Relaxed structures from a DFT study of Ti substituting for Cu at the (101)[010] symmetric tilt grain boundary in θ-CuAl2

They can include metastable forms and reference structures, such as a clean host or a free molecule. Learned potentials proposed many of the starting structures, and made any amorphous part.

A slab (112 Al, 55 Cu and 1 Ti atoms, net moment 1.3 μB), relaxed in r2SCAN with the first 28 atoms held:
168
Lattice="9.0021 -3.8423 0 6.0014 7.6847 0 0 0 38.04" pbc="T T F"
Cu 5.957 0.001 16.125
Cu 11.958 0.001 16.125
Cu 8.958 3.843 16.125
Cu 14.96 3.843 16.125
Al 8.061 -1.443 16.526
Al 5.061 2.399 16.526
Al 11.062 2.399 16.526
Al 8.061 6.241 16.526
Cu 6.03 -1.553 18.077
Al 4.078 0.04 18.078
Al 10.079 0.041 18.078
Al 1.004 0.894 18.084
Al 7.005 0.895 18.084
Cu 3.03 2.289 18.077
Cu 9.031 2.29 18.077
Al 7.079 3.883 18.078
Al 13.08 3.883 18.078
Al 4.005 4.737 18.084
Al 10.006 4.737 18.084
Cu 6.03 6.132 18.077
Al 8.042 -1.456 19.645
Al 5.041 2.386 19.645
Al 11.043 2.386 19.645
Al 8.042 6.228 19.645
Cu 5.951 -0.002 20.035
Cu 11.953 -0.001 20.035
Cu 8.952 3.841 20.035
Cu 14.954 3.84 20.035
Al 7.312 -2.096 6.499
Al 4.31 1.747 6.497
Al 10.313 1.747 6.498
Al 7.311 5.589 6.497
Cu 5.966 -0.023 6.762
Cu 11.967 -0.023 6.76
Cu 8.966 3.819 6.762
Cu 14.968 3.818 6.761
Al 3.987 -1.566 7.146
Al 9.989 -1.565 7.145
Al 6.988 2.277 7.146
Al 12.991 2.277 7.142
Al 2.005 -0.076 8.303
Al 8.008 -0.076 8.304
Al 5.006 3.766 8.304
Al 11.009 3.765 8.304
Cu 5.994 -1.618 8.653
Cu 2.992 2.225 8.652
Cu 8.994 2.225 8.653
Cu 5.994 6.067 8.653
Al 8.012 -3.142 9.006
Al 5.01 0.702 9.005
Al 11.013 0.701 9.006
Al 8.012 4.543 9.006
Al 3.952 -1.641 10.179
Al 9.953 -1.642 10.179
Al 6.952 2.2 10.18
Al 12.954 2.2 10.179
Cu 2.976 0.693 10.528
Cu 8.978 0.693 10.529
Cu 5.977 4.535 10.528
Cu 11.979 4.535 10.528
Al 6.942 -0.801 10.855
Al 3.942 3.041 10.854
Al 9.943 3.042 10.855
Al 6.942 6.883 10.855
Al 8.025 -3.154 12.045
Al 5.024 0.689 12.044
Al 11.027 0.688 12.043
Al 8.025 4.53 12.044
Cu 2.981 -0.811 12.396
Cu 8.983 -0.81 12.396
Cu 5.981 3.032 12.396
Cu 11.982 3.032 12.396
Al 2.023 1.539 12.721
Al 8.024 1.539 12.721
Al 5.024 5.381 12.72
Al 11.025 5.381 12.721
Al 6.939 -0.814 13.91
Al 3.938 3.029 13.91
Al 9.939 3.028 13.91
Al 6.939 6.871 13.909
Cu 8.982 -2.309 14.27
Cu 5.98 1.534 14.269
Cu 11.982 1.533 14.269
Cu 8.981 5.375 14.269
Al 3.948 0.021 14.591
Al 9.95 0.021 14.592
Al 6.948 3.864 14.592
Al 12.95 3.864 14.592
Al 2.082 1.532 15.72
Al 8.082 1.534 15.718
Al 5.082 5.375 15.719
Al 11.083 5.375 15.72
Al 5.082 5.373 20.449
Al 2.083 1.533 20.452
Al 8.078 1.535 20.451
Al 11.081 5.376 20.452
Al 3.948 0.031 21.584
Al 9.947 0.029 21.572
Al 6.946 3.87 21.581
Al 12.95 3.868 21.572
Cu 8.985 -2.307 21.887
Cu 5.983 1.533 21.899
Cu 11.985 1.529 21.892
Cu 8.979 5.379 21.892
Al 3.945 3.03 22.247
Al 9.94 3.03 22.248
Al 6.941 6.876 22.249
Al 6.947 -0.811 22.251
Al 2.034 1.536 23.44
Al 8.03 1.534 23.442
Al 5.032 5.373 23.44
Al 11.032 5.377 23.425
Cu 2.977 -0.811 23.779
Cu 9 -0.808 23.77
Cu 5.983 3.031 23.783
Cu 11.984 3.021 23.765
Al 8.035 -3.157 24.1
Al 5.013 0.696 24.125
Al 11.043 0.682 24.123
Al 8.026 4.53 24.119
Al 6.953 -0.79 25.263
Al 3.934 3.015 25.334
Al 9.952 3.039 25.31
Al 6.936 6.862 25.316
Cu 8.998 0.703 25.644
Cu 11.994 4.524 25.617
Cu 2.959 0.682 25.665
Cu 5.979 4.525 25.652
Al 3.94 -1.654 25.976
Al 9.94 -1.645 25.991
Al 6.961 2.192 26.001
Al 12.938 2.165 25.988
Al 8.054 -3.188 27.102
Al 4.999 0.726 27.156
Al 11.038 0.673 27.203
Al 8.065 4.535 27.173
Cu 5.994 -1.604 27.42
Cu 9.038 2.201 27.532
Cu 5.996 6.006 27.532
Cu 2.933 2.164 27.553
Al 8.067 -0.165 27.824
Al 2.019 -0.178 27.906
Al 4.994 3.659 27.86
Al 11.079 3.716 27.856
Al 7.012 2.219 29.019
Al 4.015 -1.616 29.097
Al 12.947 2.164 29.054
Al 9.894 -1.729 29.189
Cu 5.978 -0.07 29.297
Cu 2.952 3.654 29.428
Cu 9.078 3.725 29.421
Cu 5.938 7.52 29.43
Al 6.997 -2.418 29.487
Al 7.099 5.232 29.694
Al 3.892 1.287 29.798
Al 10.017 1.424 29.784
Al 7.994 -0.042 30.867
Al 5.017 3.649 30.857
Al 11.226 3.717 30.95
Al 1.903 -0.117 31.09
Cu 6.029 1.434 31.217
Cu 12.051 1.37 31.299
Cu 9.189 5.305 31.317
Al 5.547 -1.259 31.524
Al 10.598 -0.722 31.608
Al 7.747 3.21 31.555
Al 5.32 6.24 31.587
Ti 8.527 -2.587 31.675

A slab (112 Al, 55 Cu and 1 Ti atoms), relaxed in r2SCAN with the first 28 atoms held:
168
Lattice="9.0021 -3.8423 0 6.0014 7.6847 0 0 0 38.04" pbc="T T F"
Cu 5.957 0.001 16.125
Cu 11.958 0.001 16.125
Cu 8.958 3.843 16.125
Cu 14.96 3.843 16.125
Al 8.061 -1.443 16.526
Al 5.061 2.399 16.526
Al 11.062 2.399 16.526
Al 8.061 6.241 16.526
Cu 6.03 -1.553 18.077
Al 4.078 0.04 18.078
Al 10.079 0.041 18.078
Al 1.004 0.894 18.084
Al 7.005 0.895 18.084
Cu 3.03 2.289 18.077
Cu 9.031 2.29 18.077
Al 7.079 3.883 18.078
Al 13.08 3.883 18.078
Al 4.005 4.737 18.084
Al 10.006 4.737 18.084
Cu 6.03 6.132 18.077
Al 8.042 -1.456 19.645
Al 5.041 2.386 19.645
Al 11.043 2.386 19.645
Al 8.042 6.228 19.645
Cu 5.951 -0.002 20.035
Cu 11.953 -0.001 20.035
Cu 8.952 3.841 20.035
Cu 14.954 3.84 20.035
Al 7.312 -2.097 6.498
Al 4.312 1.747 6.499
Al 10.313 1.744 6.498
Al 7.312 5.588 6.499
Cu 5.967 -0.024 6.763
Cu 11.969 -0.025 6.761
Cu 8.968 3.818 6.763
Cu 14.969 3.818 6.762
Al 3.988 -1.567 7.147
Al 9.992 -1.566 7.144
Al 6.991 2.275 7.144
Al 12.991 2.276 7.144
Al 2.007 -0.077 8.305
Al 8.009 -0.078 8.304
Al 5.008 3.765 8.303
Al 11.01 3.765 8.304
Cu 5.995 -1.618 8.654
Cu 2.994 2.224 8.654
Cu 8.996 2.224 8.653
Cu 5.994 6.067 8.653
Al 8.013 -3.142 9.007
Al 5.014 0.7 9.008
Al 11.014 0.699 9.006
Al 8.013 4.543 9.007
Al 3.952 -1.643 10.18
Al 9.955 -1.642 10.18
Al 6.955 2.201 10.18
Al 12.954 2.201 10.18
Cu 2.978 0.692 10.529
Cu 8.979 0.693 10.528
Cu 5.978 4.535 10.529
Cu 11.979 4.535 10.529
Al 6.942 -0.801 10.855
Al 3.942 3.041 10.855
Al 9.943 3.041 10.856
Al 6.942 6.884 10.855
Al 8.025 -3.154 12.044
Al 5.025 0.688 12.045
Al 11.025 0.688 12.045
Al 8.025 4.531 12.045
Cu 2.981 -0.81 12.397
Cu 8.982 -0.81 12.396
Cu 5.982 3.032 12.397
Cu 11.983 3.032 12.397
Al 2.023 1.539 12.721
Al 8.026 1.539 12.721
Al 5.024 5.381 12.721
Al 11.025 5.381 12.721
Al 6.938 -0.813 13.909
Al 3.938 3.03 13.909
Al 9.939 3.03 13.91
Al 6.938 6.872 13.91
Cu 8.98 -2.309 14.269
Cu 5.981 1.534 14.271
Cu 11.982 1.533 14.27
Cu 8.981 5.377 14.271
Al 3.948 0.022 14.592
Al 9.949 0.022 14.59
Al 6.948 3.865 14.593
Al 12.95 3.864 14.592
Al 2.081 1.534 15.717
Al 8.084 1.532 15.72
Al 5.081 5.376 15.719
Al 11.083 5.376 15.72
Al 2.08 1.528 20.448
Al 11.075 5.379 20.449
Al 8.077 1.533 20.454
Al 5.083 5.373 20.45
Al 3.948 0.023 21.585
Al 9.945 0.018 21.575
Al 6.951 3.864 21.588
Al 12.945 3.869 21.572
Cu 8.985 -2.317 21.9
Cu 5.973 1.53 21.897
Cu 11.979 1.531 21.886
Cu 8.981 5.376 21.901
Al 6.94 -0.817 22.239
Al 9.934 3.028 22.248
Al 3.932 3.029 22.256
Al 6.944 6.868 22.256
Al 8.02 1.528 23.428
Al 5.024 5.377 23.444
Al 11.031 5.384 23.445
Al 2.031 1.533 23.452
Cu 2.986 -0.815 23.789
Cu 8.971 -0.82 23.774
Cu 5.97 3.02 23.781
Cu 11.978 3.03 23.761
Al 8.018 -3.161 24.123
Al 5.043 0.666 24.142
Al 11.019 0.684 24.108
Al 8.022 4.526 24.126
Al 3.933 3.036 25.32
Al 9.928 3.035 25.271
Al 6.951 6.88 25.314
Al 6.942 -0.834 25.367
Cu 8.971 0.688 25.625
Cu 5.967 4.537 25.643
Cu 11.974 4.55 25.648
Cu 2.999 0.688 25.659
Al 9.96 -1.656 25.981
Al 3.962 -1.645 26.028
Al 6.92 2.184 25.983
Al 12.925 2.2 25.975
Al 8.028 -3.126 27.141
Al 11.001 0.698 27.145
Al 7.987 4.532 27.213
Al 5.024 0.693 27.252
Cu 3.009 2.225 27.528
Cu 8.947 2.257 27.484
Cu 5.978 6.07 27.501
Cu 6.039 -1.671 27.671
Al 2.007 -0.12 27.85
Al 8.036 -0.021 27.841
Al 10.925 3.741 27.751
Al 4.986 3.75 27.877
Al 6.952 2.348 29.015
Al 12.975 2.254 28.999
Al 9.864 6.015 28.991
Al 10.112 -1.601 29.073
Cu 11.937 -0.015 29.44
Cu 14.978 3.824 29.361
Cu 5.982 -0.023 29.492
Al 10.175 1.849 29.533
Al 6.925 5.241 29.721
Al 7.631 -1.769 29.804
Al 3.829 1.403 29.778
Ti 11.623 4.299 30.303
Al 1.971 -0.301 31.037
Al 7.999 0.742 31.049
Al 4.805 3.89 31.049
Cu 9.098 5.036 31.164
Cu 5.723 1.589 31.321
Cu 12.029 1.754 31.337
Cu 9.328 -2.366 31.437
Al 4.663 -0.741 31.498
Al 14.045 3.099 31.514
Al 10.485 -0.172 31.559
Al 7.338 3.362 31.668
Al 9.9 2.769 31.966

A slab (112 Al, 55 Cu and 1 Ti atoms, net moment 0.9 μB), relaxed in r2SCAN with the first 28 atoms held:
168
Lattice="9.0021 -3.8423 0 6.0014 7.6847 0 0 0 38.04" pbc="T T F"
Cu 5.957 0.001 16.125
Cu 11.958 0.001 16.125
Cu 8.958 3.843 16.125
Cu 14.96 3.843 16.125
Al 8.061 -1.443 16.526
Al 5.061 2.399 16.526
Al 11.062 2.399 16.526
Al 8.061 6.241 16.526
Cu 6.03 -1.553 18.077
Al 4.078 0.04 18.078
Al 10.079 0.041 18.078
Al 1.004 0.894 18.084
Al 7.005 0.895 18.084
Cu 3.03 2.289 18.077
Cu 9.031 2.29 18.077
Al 7.079 3.883 18.078
Al 13.08 3.883 18.078
Al 4.005 4.737 18.084
Al 10.006 4.737 18.084
Cu 6.03 6.132 18.077
Al 8.042 -1.456 19.645
Al 5.041 2.386 19.645
Al 11.043 2.386 19.645
Al 8.042 6.228 19.645
Cu 5.951 -0.002 20.035
Cu 11.953 -0.001 20.035
Cu 8.952 3.841 20.035
Cu 14.954 3.84 20.035
Al 7.33 -2.057 6.476
Al 4.319 1.728 6.506
Al 7.414 5.718 6.483
Al 10.237 1.555 6.625
Cu 5.982 -0.02 6.762
Cu 3.018 3.801 6.779
Cu 14.937 3.85 6.767
Al 10.014 -1.538 7.119
Al 3.96 -1.457 7.195
Al 6.973 2.238 7.25
Al 12.936 2.296 7.173
Al 8.044 -0.087 8.298
Al 1.942 -0.012 8.349
Al 5.032 3.788 8.281
Al 10.944 3.776 8.318
Cu 5.978 -1.628 8.634
Cu 9.007 2.245 8.612
Cu 6 6.081 8.631
Cu 3.01 2.229 8.669
Al 8.016 4.514 8.873
Al 7.995 -3.124 8.999
Al 5.032 0.701 9.027
Al 11.057 0.691 9.088
Al 3.944 -1.666 10.178
Al 9.953 -1.654 10.187
Al 6.985 2.215 10.173
Al 12.977 2.228 10.184
Cu 2.989 0.685 10.536
Cu 8.983 0.689 10.523
Cu 5.993 4.547 10.505
Cu 11.982 4.541 10.535
Al 6.953 -0.81 10.845
Al 9.944 3.042 10.846
Al 3.948 3.048 10.86
Al 6.938 6.888 10.865
Al 5.031 0.679 12.044
Al 8.034 4.527 12.026
Al 8.024 -3.152 12.051
Al 11.019 0.694 12.054
Cu 2.986 -0.816 12.397
Cu 8.984 -0.808 12.405
Cu 5.987 3.034 12.377
Cu 11.985 3.034 12.4
Al 2.021 1.536 12.717
Al 8.03 1.54 12.718
Al 5.026 5.38 12.709
Al 11.035 5.382 12.728
Al 6.942 -0.81 13.915
Al 3.945 3.03 13.907
Al 9.943 3.027 13.911
Al 6.941 6.872 13.905
Cu 8.985 -2.309 14.274
Cu 5.98 1.535 14.262
Cu 11.988 1.532 14.27
Cu 8.984 5.372 14.264
Al 3.949 0.02 14.594
Al 9.948 0.024 14.599
Al 6.954 3.86 14.577
Al 12.954 3.862 14.592
Al 2.085 1.532 15.722
Al 8.079 1.537 15.719
Al 5.09 5.369 15.716
Al 11.086 5.374 15.72
Al 5.079 5.377 20.45
Al 2.078 1.533 20.453
Al 8.079 1.535 20.451
Al 11.081 5.376 20.451
Al 3.947 0.026 21.579
Al 9.946 0.029 21.58
Al 6.946 3.87 21.581
Al 12.946 3.868 21.573
Cu 8.979 -2.308 21.892
Cu 5.98 1.538 21.893
Cu 11.984 1.532 21.895
Cu 8.979 5.377 21.89
Al 9.94 3.03 22.246
Al 6.937 6.87 22.246
Al 6.939 -0.809 22.25
Al 3.942 3.032 22.256
Al 2.027 1.53 23.439
Al 8.029 1.534 23.441
Al 5.031 5.378 23.444
Al 11.025 5.38 23.433
Cu 2.974 -0.812 23.776
Cu 8.986 -0.811 23.776
Cu 5.985 3.026 23.785
Cu 11.979 3.028 23.77
Al 8.033 -3.162 24.113
Al 5.022 0.684 24.114
Al 11.031 0.686 24.125
Al 8.026 4.532 24.123
Al 6.939 -0.805 25.297
Al 3.942 3.028 25.312
Al 9.939 3.035 25.313
Al 6.943 6.871 25.326
Cu 8.979 0.693 25.647
Cu 11.981 4.533 25.628
Cu 2.983 0.679 25.655
Cu 5.981 4.527 25.656
Al 3.934 -1.663 25.981
Al 9.94 -1.654 25.986
Al 6.931 2.182 26.014
Al 12.951 2.192 25.991
Al 8.046 -3.162 27.119
Al 5.021 0.679 27.215
Al 11.025 0.708 27.181
Al 8.039 4.544 27.184
Cu 5.969 -1.632 27.482
Cu 2.976 2.187 27.498
Cu 8.99 2.199 27.521
Cu 6.005 6.022 27.534
Al 11.012 3.704 27.845
Al 2.076 -0.197 27.896
Al 8.003 -0.134 27.853
Al 5.034 3.681 27.862
Al 9.947 -1.649 29.028
Al 12.958 2.195 29.045
Al 6.963 2.195 29.074
Al 4.057 -1.646 29.24
Cu 2.991 3.714 29.363
Cu 8.986 3.747 29.397
Cu 5.954 7.563 29.384
Al 6.967 -2.489 29.54
Cu 5.976 -0.145 29.462
Al 3.976 1.444 29.689
Al 10 1.43 29.735
Al 7.025 5.296 29.783
Al 1.802 0.039 30.927
Al 8.044 0.01 30.875
Al 5.029 3.748 30.875
Al 10.91 3.703 30.967
Cu 8.856 -2.282 31.311
Cu 12.045 1.432 31.266
Cu 6.037 1.435 31.353
Cu 9.094 5.38 31.41
Al 10.71 -0.655 31.514
Al 7.688 3.277 31.552
Al 13.505 3.39 31.557
Ti 6.17 -1.748 31.901
Al 4.172 -0.075 31.861

A slab (112 Al and 56 Cu atoms), relaxed in r2SCAN with the first 28 atoms held:
168
Lattice="9.0021 -3.8423 0 6.0014 7.6847 0 0 0 38.04" pbc="T T F"
Cu 5.957 0.001 16.125
Cu 11.958 0.001 16.125
Cu 8.958 3.843 16.125
Cu 14.96 3.843 16.125
Al 8.061 -1.443 16.526
Al 5.061 2.399 16.526
Al 11.062 2.399 16.526
Al 8.061 6.241 16.526
Cu 6.03 -1.553 18.077
Al 4.078 0.04 18.078
Al 10.079 0.041 18.078
Al 1.004 0.894 18.084
Al 7.005 0.895 18.084
Cu 3.03 2.289 18.077
Cu 9.031 2.29 18.077
Al 7.079 3.883 18.078
Al 13.08 3.883 18.078
Al 4.005 4.737 18.084
Al 10.006 4.737 18.084
Cu 6.03 6.132 18.077
Al 8.042 -1.456 19.645
Al 5.041 2.386 19.645
Al 11.043 2.386 19.645
Al 8.042 6.228 19.645
Cu 5.951 -0.002 20.035
Cu 11.953 -0.001 20.035
Cu 8.952 3.841 20.035
Cu 14.954 3.84 20.035
Al 7.331 -2.056 6.474
Al 4.317 1.726 6.507
Al 7.413 5.718 6.482
Al 10.24 1.558 6.624
Cu 5.982 -0.02 6.762
Cu 3.018 3.8 6.779
Cu 14.937 3.85 6.765
Al 10.015 -1.54 7.119
Al 3.96 -1.458 7.195
Al 6.973 2.237 7.249
Al 12.938 2.295 7.172
Al 8.044 -0.088 8.298
Al 1.943 -0.013 8.349
Al 5.032 3.788 8.281
Al 10.945 3.775 8.318
Cu 5.978 -1.628 8.634
Cu 9.008 2.244 8.61
Cu 6.001 6.081 8.631
Cu 3.011 2.228 8.67
Al 8.017 4.513 8.871
Al 7.995 -3.125 8.997
Al 5.032 0.7 9.027
Al 11.057 0.69 9.087
Al 3.944 -1.666 10.177
Al 9.952 -1.655 10.186
Al 6.986 2.215 10.172
Al 12.978 2.228 10.184
Cu 2.989 0.685 10.537
Cu 8.983 0.689 10.522
Cu 5.994 4.547 10.505
Cu 11.982 4.541 10.535
Al 6.953 -0.81 10.845
Al 9.944 3.041 10.845
Al 3.948 3.048 10.86
Al 6.938 6.887 10.865
Al 5.031 0.679 12.045
Al 8.036 4.526 12.026
Al 8.024 -3.152 12.051
Al 11.018 0.694 12.054
Cu 2.985 -0.816 12.398
Cu 8.984 -0.809 12.404
Cu 5.987 3.034 12.377
Cu 11.986 3.033 12.4
Al 2.02 1.536 12.717
Al 8.031 1.539 12.717
Al 5.027 5.38 12.709
Al 11.035 5.382 12.728
Al 6.942 -0.811 13.915
Al 3.944 3.03 13.906
Al 9.942 3.027 13.91
Al 6.941 6.873 13.906
Cu 8.984 -2.309 14.273
Cu 5.98 1.535 14.262
Cu 11.988 1.532 14.271
Cu 8.984 5.372 14.265
Al 3.949 0.02 14.595
Al 9.947 0.023 14.598
Al 6.955 3.86 14.577
Al 12.954 3.862 14.593
Al 2.083 1.532 15.721
Al 8.079 1.536 15.718
Al 5.09 5.369 15.716
Al 11.086 5.375 15.72
Al 5.079 5.377 20.45
Al 2.079 1.532 20.452
Al 8.078 1.536 20.451
Al 11.08 5.376 20.452
Al 3.948 0.027 21.581
Al 9.946 0.031 21.579
Al 6.945 3.873 21.579
Al 12.948 3.87 21.573
Cu 8.982 -2.306 21.893
Cu 5.981 1.536 21.894
Cu 11.984 1.533 21.893
Cu 8.982 5.376 21.895
Al 6.941 -0.809 22.249
Al 9.944 3.03 22.245
Al 6.941 6.873 22.248
Al 3.944 3.033 22.254
Al 2.029 1.535 23.44
Al 8.034 1.536 23.44
Al 5.036 5.374 23.439
Al 11.03 5.377 23.43
Cu 2.981 -0.811 23.78
Cu 8.987 -0.807 23.776
Cu 5.992 3.03 23.78
Cu 11.988 3.026 23.772
Al 8.037 -3.157 24.111
Al 5.029 0.692 24.122
Al 11.038 0.686 24.126
Al 8.037 4.526 24.126
Al 6.949 -0.797 25.297
Al 3.955 3.036 25.317
Al 9.95 3.032 25.319
Al 6.95 6.874 25.32
Cu 2.986 0.698 25.649
Cu 11.985 4.533 25.625
Cu 8.993 0.697 25.651
Cu 5.994 4.528 25.652
Al 3.943 -1.65 25.981
Al 9.964 -1.633 25.986
Al 6.956 2.188 26.002
Al 12.954 2.186 25.987
Al 8.077 -3.164 27.085
Al 5.033 0.697 27.184
Al 11.046 0.711 27.182
Al 8.047 4.54 27.188
Cu 5.987 -1.633 27.469
Cu 3.002 2.203 27.519
Cu 9.008 2.192 27.535
Cu 5.997 6.029 27.523
Al 8.033 -0.155 27.853
Al 2.031 -0.143 27.864
Al 5.045 3.686 27.874
Al 11.038 3.701 27.852
Al 3.955 -1.638 29.039
Al 9.985 -1.639 29.071
Al 6.989 2.175 29.065
Al 12.983 2.224 29.076
Cu 5.978 -0.158 29.408
Cu 3.003 3.741 29.386
Cu 9.001 3.736 29.407
Cu 6.005 7.561 29.399
Al 7.055 -2.482 29.49
Al 3.972 1.422 29.729
Al 6.946 5.236 29.734
Al 10.009 1.45 29.763
Al 1.925 -0.055 30.931
Al 8.042 -0.044 30.88
Al 4.976 3.749 30.932
Al 10.972 3.826 30.947
Cu 8.996 -2.322 31.33
Cu 6.017 1.451 31.288
Cu 12.044 1.51 31.292
Cu 8.943 5.329 31.287
Al 10.72 -0.576 31.55
Al 4.479 -0.48 31.61
Al 7.65 3.249 31.566
Al 13.577 3.399 31.607
Cu 6.479 -1.898 31.705

A slab (112 Al, 55 Cu and 1 Ti atoms, net moment 1.2 μB), relaxed in r2SCAN with the first 28 atoms held:
168
Lattice="9.0021 -3.8423 0 6.0014 7.6847 0 0 0 38.04" pbc="T T F"
Cu 5.957 0.001 16.125
Cu 11.958 0.001 16.125
Cu 8.958 3.843 16.125
Cu 14.96 3.843 16.125
Al 8.061 -1.443 16.526
Al 5.061 2.399 16.526
Al 11.062 2.399 16.526
Al 8.061 6.241 16.526
Cu 6.03 -1.553 18.077
Al 4.078 0.04 18.078
Al 10.079 0.041 18.078
Al 1.004 0.894 18.084
Al 7.005 0.895 18.084
Cu 3.03 2.289 18.077
Cu 9.031 2.29 18.077
Al 7.079 3.883 18.078
Al 13.08 3.883 18.078
Al 4.005 4.737 18.084
Al 10.006 4.737 18.084
Cu 6.03 6.132 18.077
Al 8.042 -1.456 19.645
Al 5.041 2.386 19.645
Al 11.043 2.386 19.645
Al 8.042 6.228 19.645
Cu 5.951 -0.002 20.035
Cu 11.953 -0.001 20.035
Cu 8.952 3.841 20.035
Cu 14.954 3.84 20.035
Al 7.805 -1.543 6.147
Ti 11.836 4.457 6.116
Al 4.299 1.765 6.504
Al 10.48 2.001 6.506
Al 7.277 5.754 6.477
Cu 8.844 -3.751 6.64
Cu 5.919 -0.082 6.675
Cu 3.037 3.871 6.776
Al 10.175 -1.519 7.1
Al 13.073 2.257 7.134
Al 3.874 -1.531 7.158
Al 6.92 2.188 7.28
Al 8.026 -0.075 8.331
Al 1.923 -0.005 8.314
Al 5.042 3.803 8.299
Al 10.899 3.772 8.462
Cu 5.966 -1.641 8.566
Cu 8.995 2.226 8.574
Cu 3.031 2.246 8.693
Cu 5.999 6.117 8.671
Al 7.898 -3.123 8.816
Al 7.98 4.51 8.841
Al 5.025 0.675 8.985
Al 11.017 0.726 8.97
Al 9.905 -1.685 10.126
Al 3.937 -1.666 10.166
Al 6.975 2.199 10.177
Al 12.964 2.206 10.19
Cu 2.984 0.694 10.524
Cu 8.999 0.685 10.51
Cu 6.004 4.542 10.518
Cu 11.991 4.543 10.544
Al 6.954 -0.836 10.808
Al 9.93 3.017 10.879
Al 3.949 3.065 10.87
Al 6.947 6.892 10.866
Al 5.053 0.669 12.025
Al 8.042 4.521 12.031
Al 8.026 -3.164 12.054
Al 11.027 0.692 12.052
Cu 2.995 -0.813 12.385
Cu 8.985 -0.825 12.374
Cu 5.995 3.022 12.385
Cu 11.99 3.029 12.408
Al 2.025 1.532 12.709
Al 8.038 1.524 12.718
Al 5.029 5.371 12.714
Al 11.036 5.379 12.728
Al 6.951 -0.818 13.918
Al 3.948 3.028 13.907
Al 9.943 3.023 13.917
Al 6.945 6.871 13.904
Cu 8.99 -2.309 14.267
Cu 5.987 1.527 14.262
Cu 11.99 1.531 14.279
Cu 8.988 5.374 14.263
Al 3.955 0.021 14.583
Al 9.95 0.021 14.582
Al 6.958 3.859 14.581
Al 12.954 3.869 14.595
Al 2.085 1.531 15.716
Al 8.086 1.531 15.72
Al 5.09 5.37 15.718
Al 11.085 5.376 15.721
Al 8.082 1.533 20.449
Al 5.078 5.377 20.449
Al 11.081 5.376 20.449
Al 2.075 1.536 20.451
Al 3.945 0.03 21.573
Al 9.947 0.029 21.578
Al 6.945 3.873 21.573
Al 12.947 3.871 21.575
Cu 8.982 -2.308 21.895
Cu 5.982 1.534 21.892
Cu 11.984 1.534 21.895
Cu 8.983 5.377 21.892
Al 6.942 -0.812 22.249
Al 3.942 3.03 22.25
Al 9.945 3.031 22.248
Al 6.942 6.872 22.248
Al 2.034 1.533 23.434
Al 8.037 1.532 23.432
Al 5.036 5.376 23.433
Al 11.037 5.375 23.435
Cu 2.988 -0.814 23.774
Cu 8.989 -0.814 23.777
Cu 5.99 3.028 23.774
Cu 11.99 3.029 23.776
Al 8.036 -3.157 24.122
Al 5.036 0.685 24.12
Al 11.037 0.686 24.122
Al 8.036 4.529 24.12
Al 6.951 -0.808 25.311
Al 3.951 3.034 25.31
Al 9.952 3.035 25.31
Al 6.952 6.877 25.311
Cu 2.989 0.69 25.638
Cu 8.99 0.69 25.639
Cu 5.99 4.532 25.637
Cu 11.991 4.533 25.639
Al 3.954 -1.653 25.987
Al 9.955 -1.653 25.987
Al 6.954 2.19 25.986
Al 12.957 2.19 25.987
Al 8.043 -3.147 27.167
Al 5.042 0.695 27.167
Al 11.044 0.696 27.166
Al 8.043 4.538 27.167
Cu 6.005 -1.655 27.507
Cu 3.004 2.186 27.506
Cu 9.006 2.187 27.506
Cu 6.005 6.029 27.507
Al 2.037 -0.156 27.849
Al 8.038 -0.155 27.85
Al 5.038 3.686 27.848
Al 11.039 3.687 27.849
Al 3.978 -1.654 29.033
Al 9.979 -1.655 29.032
Al 6.978 2.189 29.032
Al 12.979 2.188 29.032
Cu 5.994 -0.125 29.372
Cu 2.993 3.717 29.371
Cu 8.995 3.717 29.372
Cu 5.994 7.559 29.372
Al 6.976 -2.43 29.732
Al 3.975 1.412 29.732
Al 9.977 1.412 29.731
Al 6.978 5.254 29.732
Al 1.997 -0.081 30.886
Al 7.999 -0.082 30.885
Al 4.998 3.761 30.885
Al 11 3.76 30.884
Cu 9.021 -2.38 31.268
Cu 6.021 1.463 31.268
Cu 12.022 1.462 31.266
Cu 9.022 5.306 31.268
Al 4.677 -0.604 31.532
Al 10.68 -0.606 31.532
Al 7.679 3.237 31.532
Al 13.679 3.238 31.531
